Relaxed structures: InAs0.9375P0.0625/In0.375Al0.625As on InP(001)

Each layer is strained to the substrate's lattice, and an alloy is one quasirandom cell.

A superlattice of the two layers (Al15As47In33P), relaxed in r2SCAN:
96
Lattice="8.3226 0 0 0 8.3226 0 0 0 36.0796" pbc="T T T"
In 0 8.272 0.748
In 4.161 8.266 0.749
In 0 4.208 0.751
In 4.161 4.219 0.791
As 2.069 4.185 2.344
As 6.254 4.185 2.344
As 2.079 8.296 2.328
As 6.243 8.296 2.328
In 2.074 2.075 3.891
In 6.249 2.075 3.891
In 2.075 6.245 3.934
In 6.247 6.245 3.934
As 0 2.077 5.489
As 4.161 2.079 5.467
As 0 6.244 5.506
As 4.161 6.242 5.495
In 4.161 0.005 7.058
In 0 4.163 7.074
In 4.161 4.155 7.057
In 0 8.32 7.077
As 2.088 4.171 8.643
As 6.235 4.171 8.643
As 2.088 8.312 8.642
As 6.235 8.312 8.642
In 2.08 2.078 10.196
In 6.242 2.079 10.196
In 2.121 6.244 10.241
In 6.202 6.244 10.241
As 0 2.078 11.77
As 4.161 2.072 11.761
As 0 6.245 11.779
P 4.161 6.25 11.769
In 0 4.156 13.345
In 4.161 4.197 13.275
In 4.161 8.287 13.307
In 0 0.006 13.355
As 2.095 0.009 14.912
As 6.228 0.009 14.912
As 2.109 4.153 14.88
As 6.214 4.153 14.88
In 2.102 6.228 16.449
In 6.22 6.228 16.449
In 2.114 2.095 16.492
In 6.208 2.095 16.492
As 0 2.175 18.044
As 0 6.149 17.979
As 4.161 2.076 18.146
As 4.161 6.246 18.061
Al 0 4.196 19.437
Al 4.161 4.199 19.437
In 0 8.295 19.48
Al 4.161 8.284 19.456
As 2.083 4.266 20.79
As 6.239 4.266 20.79
As 2.199 8.221 20.92
As 6.124 8.221 20.92
In 2.121 2.12 22.314
In 6.201 2.12 22.314
Al 2.114 6.204 22.321
Al 6.209 6.204 22.321
As 0 6.234 23.63
As 4.161 6.122 23.749
As 0 2.077 23.805
As 4.161 2.184 23.928
In 0 4.2 25.298
Al 4.161 4.193 25.299
In 0 8.274 25.295
In 4.161 8.276 25.296
As 2.19 4.175 26.77
As 6.132 4.175 26.77
As 2.081 8.315 26.885
As 6.242 8.315 26.885
Al 2.113 2.116 28.17
Al 6.209 2.116 28.17
Al 2.113 6.212 28.162
Al 6.209 6.212 28.162
As 0 6.124 29.431
As 0 2.197 29.48
As 4.161 2.085 29.601
As 4.161 6.24 29.552
Al 0 4.191 30.931
Al 4.161 4.193 30.945
In 0 8.295 30.905
Al 4.161 8.293 30.941
As 2.078 4.261 32.294
As 6.245 4.261 32.294
As 2.174 8.228 32.375
As 6.149 8.228 32.375
In 2.098 2.104 33.802
In 6.225 2.104 33.802
Al 2.089 6.225 33.796
Al 6.234 6.225 33.796
As 0 6.239 35.144
As 4.161 6.22 35.17
As 0 2.081 35.334
As 4.161 2.097 35.376
